Relaxed structures: Fd-3m ZnFe2O4(100) on R-3 Ba2BiSbO6(01-12)

1 cell of ZnFe2O4(100) on 1 of Ba2BiSbO6(01-12), with [01-1] along [01-1-1]; the film is strained by +2.2% and +1.0% in the plane and −2.2% along its normal. The learned potential PET-MAD placed the film on the substrate, for up to three pairs of terminations. DFT then relaxed up to 6 Å on each side of the interface, with the rest of the substrate held and the rest of the film rigid, and the same atoms of each slab alone.

The interface (10 Ba, 5 Bi, 22 Fe, 74 O, 5 Sb and 11 Zn atoms), relaxed in r2SCAN+rVV10:
127
Lattice="6.0145 0 0 0 6.0659 0 0 0 57.6" pbc="T T F"
O 3.022 2.835 6.713
Ba 5.654 2.922 6.894
O 1.27 4.339 8.527
Sb 2.796 3.008 8.606
Bi 5.813 6.025 8.62
O 4.297 4.401 8.667
O 1.352 1.627 8.863
O 4.296 1.657 8.97
O 2.744 3.295 10.594
Ba 2.797 6.058 10.633
Ba 5.823 3.034 10.732
O 5.887 5.795 10.762
O 4.312 1.25 12.626
O 1.102 1.538 12.597
Sb 5.859 0 12.815
Bi 2.852 3.033 12.815
O 4.602 4.528 13.032
O 1.392 4.816 13.003
O 5.863 0.288 14.792
Ba 2.887 0 14.943
Ba 5.876 3.033 14.957
O 2.9 2.745 15.108
O 1.357 4.283 16.897
O 4.161 4.571 16.868
Bi 5.911 0 17.085
Sb 2.904 3.033 17.085
O 1.647 1.495 17.302
O 4.451 1.783 17.273
O 2.907 3.321 19.062
Ba 2.92 0 19.227
Ba 5.946 3.033 19.214
O 5.959 5.778 19.379
O 1.205 1.538 21.139
O 4.415 1.25 21.168
Sb 5.963 0 21.356
Bi 2.955 3.033 21.356
O 1.496 4.816 21.544
O 4.706 4.528 21.573
O 5.966 0.245 23.383
O 2.963 2.762 23.524
Ba 5.999 3.022 23.452
Ba 2.998 6.064 23.55
O 1.528 4.392 25.275
O 4.413 4.411 25.269
Sb 2.982 3.037 25.499
O 1.51 1.707 25.591
O 4.478 1.734 25.575
Bi 5.991 0.039 25.666
Ba 5.991 3.166 27.339
O 2.987 3.282 27.497
O 1.324 5.683 28.026
O 4.622 5.7 28.039
Fe 2.978 5.014 28.24
Zn 5.989 5.987 29.334
O 2.952 4.352 30.166
O 2.963 1.661 30.346
O 5.997 1.658 30.261
O 5.969 4.216 30.337
Fe 1.584 2.947 30.475
Fe 4.393 2.89 30.459
Zn 2.96 6.004 31.278
Fe 5.987 1.425 32.348
Fe 5.951 4.5 32.333
O 1.319 2.961 32.377
O 4.614 2.957 32.38
O 1.313 5.967 32.375
O 4.615 6 32.37
Zn 2.97 2.953 33.472
O 0.034 1.264 34.364
O 3.042 1.264 34.448
O 2.877 4.643 34.448
O 5.884 4.644 34.362
Fe 1.454 5.987 34.406
Fe 4.461 5.986 34.404
Zn 5.967 2.954 35.421
O 1.624 0.004 36.414
O 4.294 5.902 36.413
Fe 2.96 1.438 36.453
O 4.294 2.87 36.491
O 1.623 3.038 36.493
Fe 2.959 4.471 36.453
Zn 5.966 5.986 37.484
O 2.877 1.611 38.457
O 5.885 1.61 38.542
Fe 1.454 2.953 38.499
Fe 4.462 2.954 38.5
O 0.035 4.297 38.543
O 3.041 4.297 38.458
Zn 2.959 5.987 39.516
Fe 5.966 1.438 40.548
O 1.287 2.869 40.507
O 4.632 3.037 40.508
Fe 5.967 4.471 40.548
O 4.63 0.005 40.587
O 1.287 5.903 40.586
Zn 2.959 2.953 41.579
O 0.034 1.264 42.553
O 3.042 1.264 42.637
O 2.877 4.643 42.637
O 5.884 4.644 42.551
Fe 1.454 5.987 42.595
Fe 4.461 5.986 42.593
Zn 5.967 2.954 43.61
O 1.624 0.004 44.603
Fe 2.96 1.438 44.642
Fe 2.959 4.471 44.642
O 4.294 5.902 44.602
O 4.294 2.87 44.68
O 1.623 3.038 44.682
Zn 5.967 5.988 45.606
O 2.949 1.613 46.609
Fe 4.468 2.947 46.647
O 2.967 4.298 46.609
O 5.969 1.607 46.653
Fe 1.457 2.962 46.654
O 5.963 4.303 46.653
Zn 2.899 5.987 47.642
Fe 5.972 1.39 48.575
O 1.249 2.957 48.636
O 4.713 2.954 48.604
Fe 5.974 4.519 48.575
O 1.2 5.99 48.725
O 4.629 5.984 48.816
Zn 2.974 2.956 49.766
Fe 3.372 5.995 50.511
O 3.232 1.557 50.94
O 3.131 4.378 50.928

The strained slab of Fd-3m ZnFe2O4(100) alone (22 Fe, 44 O and 11 Zn atoms), relaxed in r2SCAN+rVV10:
77
Lattice="6.0145 0 0 0 6.0659 0 0 0 35.84" pbc="T T F"
O 4.506 0.055 6.428
O 1.521 5.914 6.464
Fe 3.028 5.906 7.266
Zn 6.007 5.959 7.528
O 2.948 4.339 8.535
O 2.956 1.526 8.575
O 0.017 1.603 8.683
Fe 1.558 2.929 8.745
Fe 4.457 2.875 8.727
O 5.965 4.24 8.687
Zn 2.951 5.968 9.868
Fe 5.971 1.437 10.691
O 4.597 2.941 10.7
O 1.344 2.956 10.688
Fe 5.954 4.46 10.684
O 1.287 5.953 10.783
O 4.631 5.985 10.77
Zn 2.97 2.951 11.824
O 0.043 1.261 12.741
O 5.894 4.641 12.74
O 3.051 1.26 12.826
O 2.887 4.64 12.826
Fe 1.464 5.983 12.784
Fe 4.471 5.982 12.782
Zn 5.976 2.95 13.799
O 1.634 0.001 14.792
Fe 2.969 1.434 14.831
Fe 2.968 4.467 14.831
O 4.303 5.899 14.79
O 4.303 2.866 14.869
O 1.632 3.034 14.87
Zn 5.975 5.982 15.862
O 2.886 1.608 16.835
O 3.05 4.294 16.836
O 5.894 1.607 16.92
Fe 1.463 2.949 16.877
Fe 4.471 2.95 16.878
O 0.044 4.293 16.921
Zn 2.969 5.984 17.893
Fe 5.976 1.434 18.925
O 1.296 2.866 18.885
O 4.641 3.033 18.886
Fe 5.976 4.467 18.925
O 4.639 0.002 18.965
O 1.296 5.899 18.964
Zn 2.968 2.949 19.956
O 0.043 1.261 20.93
O 5.894 4.641 20.929
O 3.051 1.26 21.015
O 2.887 4.64 21.015
Fe 1.464 5.983 20.973
Fe 4.471 5.982 20.971
Zn 5.976 2.95 21.988
O 1.634 0.001 22.981
Fe 2.969 1.434 23.02
Fe 2.968 4.467 23.02
O 4.303 5.899 22.979
O 4.303 2.866 23.058
O 1.632 3.034 23.059
Zn 5.976 5.984 23.984
O 2.959 1.609 24.987
O 5.979 1.603 25.031
Fe 4.477 2.944 25.024
Fe 1.466 2.958 25.031
O 2.977 4.294 24.986
O 5.973 4.299 25.031
Zn 2.908 5.984 26.02
Fe 5.981 1.387 26.953
O 1.258 2.954 27.014
O 4.723 2.951 26.982
Fe 5.984 4.516 26.953
O 1.209 5.987 27.103
O 4.638 5.98 27.193
Zn 2.983 2.952 28.144
Fe 3.381 5.991 28.889
O 3.241 1.553 29.318
O 3.14 4.374 29.306

The interface (10 Ba, 5 Bi, 22 Fe, 74 O, 5 Sb and 11 Zn atoms), relaxed in r2SCAN+rVV10:
127
Lattice="6.0145 0 0 0 6.0659 0 0 0 60.48" pbc="T T F"
O 2.839 2.668 7.835
Ba 2.831 0.134 8.009
Sb 2.83 3.022 9.716
O 1.449 4.496 9.691
O 4.176 4.534 9.694
Bi 5.836 6.042 9.736
O 1.477 1.519 10.042
O 4.206 1.537 10.042
Ba 5.83 3.008 11.726
O 2.843 3.269 11.71
O 5.852 5.77 11.876
Ba 2.814 6.026 11.856
O 4.312 1.25 13.741
O 1.102 1.538 13.712
Sb 5.859 0 13.929
Bi 2.852 3.033 13.929
O 4.602 4.528 14.146
O 1.392 4.816 14.117
O 5.863 0.288 15.906
Ba 2.887 0 16.058
Ba 5.876 3.033 16.071
O 2.9 2.745 16.223
O 1.357 4.283 18.012
O 4.161 4.571 17.983
Bi 5.911 0 18.2
Sb 2.904 3.033 18.2
O 1.647 1.495 18.417
O 4.451 1.783 18.388
O 2.907 3.321 20.177
Ba 2.92 0 20.342
Ba 5.946 3.033 20.329
O 5.959 5.778 20.494
O 4.415 1.25 22.283
O 1.205 1.538 22.254
Sb 5.963 0 22.471
Bi 2.955 3.033 22.471
O 4.706 4.528 22.688
O 1.496 4.816 22.659
O 5.975 0.249 24.547
Ba 2.995 0.018 24.556
O 2.949 2.806 24.635
Ba 5.996 3.068 24.671
O 1.597 4.47 26.384
O 4.342 4.484 26.36
O 4.353 1.583 26.633
Sb 2.98 3.031 26.607
Bi 5.99 0.068 26.695
O 1.64 1.546 26.651
Ba 2.988 5.905 28.451
O 2.994 3.352 28.575
O 1.563 1.228 30.063
O 4.397 1.23 30.084
Fe 2.981 2.362 30.149
Zn 5.995 1.411 31.013
O 2.965 3.085 31.948
O 5.973 3.123 32.12
O 2.99 5.664 32.113
Fe 1.541 4.454 32.233
Fe 4.465 4.503 32.239
O 0.002 5.73 32.154
Zn 2.987 1.35 32.998
Fe 5.98 2.861 34.097
Fe 0.003 5.961 34.144
O 1.351 1.392 34.151
O 4.624 1.377 34.152
O 1.336 4.391 34.159
O 4.641 4.419 34.159
Zn 2.988 4.419 35.235
O 0.062 0.043 36.142
O 5.913 2.729 36.14
O 3.071 0.044 36.226
Fe 1.483 1.387 36.184
Fe 4.49 1.388 36.182
O 2.906 2.73 36.226
Zn 5.995 4.42 37.199
O 1.653 1.304 38.192
O 4.323 1.471 38.191
Fe 2.987 2.903 38.231
Fe 2.989 5.936 38.231
O 1.651 4.336 38.27
O 4.322 4.504 38.269
Zn 5.994 1.388 39.262
O 3.069 3.076 40.236
O 2.906 5.762 40.235
O 0.063 3.077 40.321
Fe 1.482 4.421 40.277
Fe 4.49 4.42 40.278
O 5.913 5.763 40.32
Zn 2.988 1.387 41.294
Fe 5.996 2.903 42.326
O 4.66 4.337 42.286
O 1.315 4.504 42.285
Fe 5.995 5.936 42.325
O 4.659 1.303 42.365
O 1.315 1.471 42.364
Zn 2.987 4.421 43.357
O 0.062 0.043 44.331
O 5.913 2.729 44.329
O 3.071 0.044 44.415
Fe 1.483 1.387 44.373
Fe 4.49 1.388 44.371
O 2.906 2.73 44.415
Zn 5.995 4.42 45.388
O 1.653 1.304 46.381
O 4.323 1.471 46.38
Fe 2.987 2.903 46.42
Fe 2.989 5.936 46.42
O 1.651 4.336 46.46
O 4.322 4.504 46.458
Zn 5.995 1.386 47.384
O 2.996 3.076 48.387
O 5.992 3.071 48.431
Fe 1.485 4.412 48.432
Fe 4.496 4.426 48.425
O 2.978 5.761 48.387
O 5.998 5.767 48.431
Zn 2.927 1.386 49.42
Fe 6.003 2.855 50.353
O 1.278 4.417 50.414
O 4.742 4.42 50.382
Fe 6 5.983 50.353
O 1.228 1.384 50.503
O 4.658 1.39 50.593
Zn 3.002 4.418 51.544
Fe 3.4 1.379 52.289
O 3.159 2.996 52.706
O 3.26 5.817 52.718

The interface (10 Ba, 5 Bi, 22 Fe, 74 O, 5 Sb and 11 Zn atoms), relaxed in r2SCAN+rVV10:
127
Lattice="6.0145 0 0 0 6.0659 0 0 0 60.48" pbc="T T F"
O 3.022 2.835 7.62
Ba 5.654 2.922 7.801
O 1.27 4.339 9.434
Sb 2.796 3.008 9.513
Bi 5.813 6.025 9.527
O 4.297 4.401 9.574
O 1.352 1.627 9.77
O 4.296 1.657 9.877
O 2.744 3.295 11.5
Ba 2.797 6.058 11.54
Ba 5.823 3.034 11.639
O 5.887 5.795 11.668
O 4.312 1.25 13.533
O 1.102 1.538 13.504
Sb 5.859 0 13.721
Bi 2.852 3.033 13.721
O 4.602 4.528 13.938
O 1.392 4.816 13.909
O 5.863 0.288 15.698
Ba 2.887 0 15.85
Ba 5.876 3.033 15.863
O 2.9 2.745 16.015
O 1.357 4.283 17.804
O 4.161 4.571 17.775
Bi 5.911 0 17.992
Sb 2.904 3.033 17.992
O 1.647 1.495 18.209
O 4.451 1.783 18.18
O 2.907 3.321 19.969
Ba 2.92 0 20.134
Ba 5.946 3.033 20.121
O 5.959 5.778 20.286
O 1.205 1.538 22.046
O 4.415 1.25 22.075
Sb 5.963 0 22.263
Bi 2.955 3.033 22.263
O 4.706 4.528 22.48
O 1.496 4.816 22.451
O 0.003 0.248 24.343
Ba 2.963 0.016 24.444
Ba 6.008 3.051 24.36
O 2.827 2.78 24.451
O 4.399 4.446 26.093
O 1.52 4.431 26.242
O 4.453 1.708 26.337
Sb 2.97 3.066 26.41
Bi 5.941 0.065 26.484
O 1.512 1.7 26.63
Ba 5.916 3.151 28.303
O 3.212 3.266 28.362
O 4.567 1.378 29.906
Fe 3.03 2.373 30.007
O 1.37 3.209 30.318
Zn 5.43 0.881 31.475
O 3.078 2.452 32.095
Fe 1.429 3.874 32.062
O 2.916 5.153 32.195
O 5.86 5.234 32.226
O 5.866 2.548 32.394
Fe 4.313 3.893 32.47
Zn 2.945 0.779 33.211
O 1.288 3.88 34.211
O 1.316 0.825 34.327
O 4.612 0.827 34.323
Fe 6.002 2.353 34.31
Fe 5.995 5.379 34.288
O 4.582 3.897 34.358
Zn 2.889 3.876 35.364
Fe 1.458 0.841 36.344
Fe 4.465 0.84 36.345
O 0.035 2.182 36.302
O 5.886 5.562 36.303
O 3.042 2.183 36.387
O 2.877 5.563 36.388
Zn 5.967 3.873 37.361
O 4.295 0.757 38.353
O 1.625 0.924 38.352
Fe 2.96 2.356 38.393
O 4.296 3.789 38.432
O 1.625 3.957 38.431
Fe 2.959 5.389 38.393
Zn 5.968 0.841 39.424
O 2.878 2.529 40.398
Fe 1.458 3.873 40.44
Fe 4.465 3.874 40.438
O 3.042 5.215 40.396
O 5.884 2.53 40.482
O 0.035 5.216 40.482
Zn 2.96 0.84 41.455
O 1.288 3.79 42.448
O 4.632 3.957 42.447
O 1.289 0.756 42.527
O 4.632 0.924 42.525
Fe 5.966 2.356 42.487
Fe 5.967 5.389 42.487
Zn 2.961 3.874 43.518
Fe 1.458 0.841 44.533
Fe 4.465 0.84 44.534
O 0.035 2.182 44.491
O 5.886 5.562 44.492
O 3.042 2.183 44.576
O 2.877 5.563 44.577
Zn 5.967 3.873 45.55
O 4.295 0.757 46.542
O 1.625 0.924 46.541
Fe 2.96 2.356 46.582
O 4.296 3.789 46.621
O 1.625 3.957 46.62
Fe 2.959 5.389 46.582
Zn 5.965 0.912 47.587
O 2.955 2.538 48.544
O 2.989 5.202 48.534
O 5.93 5.216 48.52
Fe 4.464 3.839 48.588
Fe 1.439 3.87 48.581
O 5.962 2.556 48.716
Zn 3.085 0.847 49.56
Fe 5.933 5.516 50.39
O 1.246 4.015 50.517
O 1.353 0.769 50.551
O 4.725 0.875 50.639
O 4.612 3.969 50.633
Fe 5.954 2.4 50.795
Zn 2.918 4.438 51.494
Fe 1.628 0.884 52.469
O 0.571 2.274 52.579
O 2.57 5.575 52.929

The strained slab of Fd-3m ZnFe2O4(100) alone (22 Fe, 44 O and 11 Zn atoms), relaxed in r2SCAN+rVV10:
77
Lattice="6.0145 0 0 0 6.0659 0 0 0 36" pbc="T T F"
O 4.341 1.225 6.519
O 1.621 3.366 6.737
Fe 2.853 2.058 6.895
Zn 5.432 0.869 7.966
Fe 1.397 3.948 8.494
O 3.004 2.424 8.78
O 2.924 5.148 8.763
O 5.865 5.246 8.766
O 5.87 2.562 8.857
Fe 4.303 3.887 8.995
Zn 2.966 0.723 9.846
Fe 0.015 2.356 10.812
O 1.279 3.882 10.753
Fe 6.007 5.36 10.833
O 1.311 0.817 10.872
O 4.639 0.83 10.869
O 4.584 3.888 10.877
Zn 2.89 3.869 11.893
O 0.042 2.182 12.836
O 5.893 5.562 12.837
Fe 1.465 0.841 12.878
Fe 4.472 0.84 12.879
O 3.049 2.183 12.921
O 2.885 5.563 12.922
Zn 5.974 3.873 13.894
O 4.302 0.757 14.887
O 1.633 0.924 14.886
Fe 2.968 2.356 14.926
Fe 2.967 5.389 14.927
O 4.304 3.789 14.966
O 1.633 3.957 14.965
Zn 5.975 0.841 15.957
O 2.886 2.529 16.931
O 3.05 5.215 16.93
O 5.892 2.53 17.016
Fe 1.465 3.873 16.974
Fe 4.473 3.874 16.972
O 0.042 5.216 17.016
Zn 2.967 0.84 17.989
Fe 5.974 2.356 19.021
O 1.295 3.79 18.982
O 4.64 3.957 18.98
Fe 5.975 5.389 19.021
O 1.296 0.756 19.061
O 4.64 0.924 19.059
Zn 2.968 3.874 20.052
O 0.042 2.182 21.025
O 5.893 5.562 21.026
Fe 1.465 0.841 21.067
Fe 4.472 0.84 21.068
O 3.049 2.183 21.11
O 2.885 5.563 21.111
Zn 5.974 3.873 22.083
O 4.302 0.757 23.076
O 1.633 0.924 23.075
Fe 2.968 2.356 23.115
Fe 2.967 5.389 23.116
O 4.304 3.789 23.155
O 1.633 3.957 23.154
Zn 5.972 0.912 24.121
O 2.963 2.538 25.078
Fe 4.472 3.838 25.122
Fe 1.447 3.87 25.115
O 2.996 5.202 25.068
O 5.937 5.216 25.054
O 5.969 2.556 25.25
Zn 3.092 0.847 26.094
Fe 5.94 5.516 26.923
O 1.36 0.769 27.085
O 1.253 4.015 27.051
O 4.732 0.875 27.173
O 4.619 3.969 27.167
Fe 5.962 2.4 27.329
Zn 2.926 4.438 28.028
Fe 1.636 0.884 29.003
O 0.578 2.274 29.113
O 2.577 5.575 29.463
